Relaxed surfaces of AlSbO4 (P-421m)

Miller indices refer to the conventional cell with roughly a = 4.5 Å, c = 5.9 Å. A slab's termination, or an adsorbate's site, needn't be the most stable one. Unless it was free, the lattice is the bulk crystal's, which may come from another functional.

A (110) slab (8 Al, 32 O and 8 Sb atoms), relaxed in r2SCAN+rVV10:
48
Lattice="5.9518 0 0 0 6.4008 0 0 0 26.4424" pbc="T T F"
O 0.652 4.801 7.052
O 3.731 4.801 7.13
Sb 2.158 4.801 8.179
Al 5.207 4.801 8.199
O 2.178 0.439 8.303
O 5.26 0.376 8.307
O 2.178 2.762 8.303
O 5.26 2.824 8.307
Sb 3.767 1.6 8.525
Al 0.708 1.6 8.638
O 0.742 4.801 9.611
O 3.734 4.801 9.58
O 0.718 1.6 10.424
O 3.74 1.6 10.456
Al 0.718 4.801 11.494
Sb 3.809 4.801 11.52
O 5.265 3.511 11.588
O 2.219 3.576 11.621
O 2.219 6.025 11.621
O 5.265 6.09 11.588
Sb 2.171 1.6 11.738
Al 5.257 1.6 11.709
O 3.77 1.6 12.899
O 0.696 1.6 12.971
O 0.696 4.801 13.471
O 3.77 4.801 13.544
Sb 2.171 4.801 14.705
Al 5.257 4.801 14.733
O 2.219 0.375 14.822
O 2.219 2.825 14.822
O 5.265 0.311 14.855
Al 0.718 1.6 14.948
Sb 3.809 1.6 14.923
O 5.265 2.89 14.855
O 0.718 4.801 16.018
O 3.74 4.801 15.986
O 0.742 1.6 16.831
O 3.734 1.6 16.863
Al 0.708 4.801 17.804
Sb 3.767 4.801 17.917
O 2.178 3.639 18.14
O 5.26 3.577 18.135
O 2.178 5.962 18.14
O 5.26 6.024 18.135
Al 5.207 1.6 18.243
Sb 2.158 1.6 18.263
O 3.731 1.6 19.312
O 0.652 1.6 19.39

A (100) slab (6 Al, 24 O and 6 Sb atoms), relaxed in r2SCAN+rVV10:
36
Lattice="4.526 0 0 0 5.9518 0 0 0 27.4062" pbc="T T F"
O 3.828 0.638 7.024
O 3.846 3.73 7.078
Sb 4.432 2.16 7.988
Al 4.38 5.201 8.077
O 0.948 3.747 8.833
O 0.979 0.72 8.856
O 3.17 5.255 9.436
O 3.147 2.202 9.48
Al 2.233 0.712 10.299
Sb 2.23 3.786 10.308
O 1.365 2.201 11.156
O 1.315 5.257 11.192
O 3.581 0.7 11.676
O 3.628 3.744 11.72
Sb 4.494 2.156 12.571
Al 4.495 5.249 12.569
O 0.836 3.744 13.418
O 0.88 0.701 13.472
O 3.143 5.251 13.934
O 3.099 2.208 13.988
Al 2.232 0.703 14.837
Sb 2.231 3.796 14.835
O 1.365 2.208 15.687
O 1.318 5.252 15.73
O 3.578 0.694 16.214
O 3.628 3.75 16.251
Sb 4.493 2.165 17.099
Al 4.496 5.24 17.108
O 0.884 3.75 17.927
O 0.907 0.697 17.97
O 3.211 2.205 18.574
O 3.242 5.232 18.551
Al 2.117 0.751 19.329
Sb 2.169 3.792 19.419
O 1.583 2.222 20.328
O 1.565 5.313 20.382

A (101) slab (6 Al, 24 O and 6 Sb atoms), relaxed in r2SCAN+rVV10:
36
Lattice="4.526 0 0 0 7.4772 0 0 0 24.5935" pbc="T T F"
O 0.914 1.219 7.113
O 3.897 4.184 7.377
Al 0.021 2.577 7.779
O 1.424 5.99 7.905
Sb 2.024 0.256 8.356
O 3.13 1.858 8.561
Sb 0.015 5.073 8.949
O 0.974 3.343 9.096
O 3.637 6.858 9.216
O 1.296 0.889 10.005
Al 2.281 2.536 10.136
O 3.14 4.27 10.2
O 0.819 5.823 10.672
Al 4.481 0.041 10.993
O 3.612 1.723 11.166
O 1.435 3.21 11.691
Sb 2.25 5.018 11.817
O 3.119 6.743 11.99
O 0.856 0.62 12.604
Sb 4.513 2.345 12.777
O 3.698 4.154 12.903
O 1.348 5.64 13.427
Al 2.218 7.323 13.6
O 3.082 1.541 13.922
O 0.877 3.093 14.393
Al 0.018 4.827 14.458
O 3.559 6.475 14.588
O 1.374 0.505 15.377
O 3.237 4.021 15.497
Sb 2.278 2.29 15.644
O 0.867 5.505 16.033
Sb 4.287 7.108 16.238
O 3.687 1.374 16.688
Al 2.284 4.787 16.814
O 1.634 3.179 17.216
O 3.177 6.145 17.48

A (210) slab (12 Al, 48 O and 12 Sb atoms), relaxed in r2SCAN+rVV10 with the first 32 atoms held:
72
Lattice="5.9518 0 0 0 10.1205 0 0 0 27.0325" pbc="T T F"
O 5.251 0.809 11.188
O 2.208 0.873 11.209
O 0.7 5.465 11.39
O 3.744 5.444 11.454
Al 0.704 2.024 11.593
Sb 3.794 2.024 11.593
O 3.744 8.725 11.732
O 0.7 8.704 11.796
O 2.208 3.175 11.977
O 5.251 3.239 11.998
Sb 2.158 5.06 12.605
Al 5.248 5.06 12.605
O 2.208 6.945 13.234
O 5.251 6.882 13.212
O 0.7 1.417 13.414
O 3.744 1.396 13.478
Al 0.704 8.096 13.617
Sb 3.794 8.096 13.617
O 0.7 4.655 13.82
O 3.744 4.677 13.757
O 2.208 9.248 14.001
O 5.251 9.311 14.022
Sb 2.158 1.012 14.629
Al 5.248 1.012 14.629
O 5.251 2.833 15.236
O 2.208 2.897 15.258
O 0.7 7.489 15.439
O 3.744 7.468 15.502
Al 0.704 4.048 15.641
Sb 3.794 4.048 15.641
O 0.7 0.607 15.844
O 3.744 0.628 15.781
O 2.198 8.964 7.016
O 5.278 8.95 6.967
O 0.641 3.446 7.324
O 3.712 3.453 7.417
Sb 3.754 9.974 7.501
Al 0.725 9.957 7.614
O 2.173 1.106 7.807
O 5.218 1.153 7.808
Sb 2.142 3.022 8.381
Al 5.191 2.985 8.367
O 5.277 4.985 9.023
O 2.158 5.055 9.051
O 0.681 9.491 9.389
O 3.744 9.486 9.436
Sb 3.768 6.022 9.59
O 3.729 2.678 9.748
Al 0.701 6.032 9.694
O 0.722 2.646 9.76
O 2.193 7.263 9.867
O 5.237 7.305 9.871
Sb 2.163 9.137 10.581
Al 5.234 9.15 10.587
O 2.194 5.148 15.998
O 5.262 5.222 16.04
Sb 2.149 6.995 16.746
Al 5.197 6.964 16.758
O 5.259 8.926 17.449
O 2.159 8.995 17.448
Al 0.7 0.039 17.536
O 0.706 3.411 17.483
O 3.746 3.355 17.496
Sb 3.753 10.112 17.613
O 3.703 6.682 17.809
O 0.66 6.663 17.87
O 2.182 1.088 18.272
O 5.241 1.116 18.272
Al 5.196 2.947 18.738
Sb 2.162 3.054 18.797
O 0.634 2.993 19.924
O 3.732 3.02 19.872
